Orthorhombic Sc5As3Se3 from first principles

This crystal was modelled from Al5As3Se3 (Pmm2; itself a constructed crystal) by replacing Al by Sc.

r2SCAN: meta-GGA DFT (VASP), gave the structure
HSE06: hybrid DFT (VASP), at the r2SCAN geometry
PBEsol: plane-wave DFT (VASP), relaxed for itself

Computing times, on virtual CPUs of a shared AMD EPYC server
Method | k-points | One run
r2SCAN (VASP) | 6×2×4 | 3.7 min on 2 CPUs
PBEsol (VASP) | 6×2×4 | 4.1 min on 1 CPU
rMS-RPBEl (VASP) | 6×2×4 | 5.3 min on 2 CPUs
HSE06 (VASP) | 4×1×3 | 4.1 min on 8 CPUs
RS-DDH (VASP) | 4×1×3 | 3.8 min on 8 CPUs
One run is the wall time to compute the 11-atom cell from scratch, at fixed geometry with those k-points, plus any analysis of its bands, orbitals and charges, which differs between methods. One run of RS-DDH (VASP) leaves out the run for its permittivity.

Property | Method and value
Band gap (eV) | r2SCAN gives 1.49, HSE06 gives 2.00, PBEsol gives 1.17
Formation energy (eV/atom) | r2SCAN gives −1.345, PBEsol gives −1.048
Volume per atom (Å³) | r2SCAN gives 29.91, PBEsol gives 28.80
Bulk modulus (GPa) | r2SCAN gives 31, PBEsol gives 27
Harmonic-mean electron mass (m_e) | r2SCAN gives 1.392
Shear modulus (GPa) | r2SCAN gives 6, PBEsol gives 4

In r2SCAN the gap is indirect; the valence edge is mainly Se p; the conduction edge is mainly Sc d. Local-orbital PBEsol in the program SIESTA has no result, as its cell changes shape by over a third as it relaxes.

At 0 K, PBEsol finds no imaginary vibration at the zone centre.

data_Sc5As3Se3
_symmetry_space_group_name_H-M 'Pmm2'
_symmetry_Int_Tables_number 25
_cell_length_a 4.281
_cell_length_b 12.674
_cell_length_c 6.064
_cell_angle_alpha 90
_cell_angle_beta 90
_cell_angle_gamma 90
loop_
_atom_site_label
_atom_site_fract_x
_atom_site_fract_y
_atom_site_fract_z
Sc1 0 0 0.005
Sc2 0 0.3423 0.0133
Sc3 0.5 0.1714 0.5067
As1 0.5 0 0.2603
As2 0 0.1715 0.7585
Se1 0 0.5 0.7703
Se2 0.5 0.3389 0.2621